Relaxed point defects in Mo3Al2C (P4132)

Each is one defect in a periodic cell, named by the atoms that it adds and removes. Nearby atoms may have rearranged, and its site needn't be the most stable one. Unless it was free, the lattice is the bulk crystal's, which may come from another functional.

One interstitial H atom (Al16C8HMo24), relaxed in r2SCAN with the lattice free:
49
Lattice="6.8099 6.8973 -0.0003 6.8294 -0.0198 6.8433 6.8334 -0.0232 -6.8472" pbc="T T T"
Al 7.329 0.443 -6.343
Mo 10.492 4.525 -4.697
C 9.515 2.586 -4.397
Mo 12.325 6.565 -4.323
Al 13.205 3.874 -3.855
Mo 7.781 1.39 -3.74
Mo 11.092 2.042 -3.127
Al 9.783 6.445 -2.911
Al 16.624 6.405 -2.926
C 5.946 0.846 -2.623
Mo 8.871 3.785 -2.6
Al 11.509 4.718 -2.131
Mo 13.986 6.111 -2.018
Mo 6.548 2.435 -1.342
Mo 13.386 2.413 -1.346
Al 9.045 1.244 -1.238
C 14.465 4.245 -0.957
C 7.642 4.257 -0.956
Mo 4.843 0.335 -0.762
Mo 11.653 0.329 -0.796
Al 3.881 2.963 -0.468
Al 10.738 2.979 -0.44
Mo 9.294 5.478 -0.307
Mo 16.131 5.47 -0.314
Mo 12.92 4.809 0.328
Mo 6.104 4.862 0.318
Al 7.359 0.409 0.472
Mo 8.251 3.075 0.836
Mo 15.101 3.073 0.844
C 11.108 5.928 0.779
C 17.943 5.966 0.783
H 4.844 3.706 1.002
Al 5.664 2.054 1.29
Al 12.451 2.155 1.27
Mo 3.105 0.736 1.429
Mo 9.93 0.753 1.423
Mo 10.55 4.399 2.092
Al 8.078 5.626 2.202
Al 14.89 5.622 2.214
C 9.45 2.574 2.496
Mo 12.299 6.512 2.533
Al 13.207 3.872 2.996
Mo 7.736 1.391 3.104
Mo 11.062 2.017 3.749
C 5.935 0.831 4.225
Mo 8.862 3.765 4.266
Al 11.498 4.704 4.715
Mo 13.977 6.117 4.843
Al 9.018 1.225 5.627
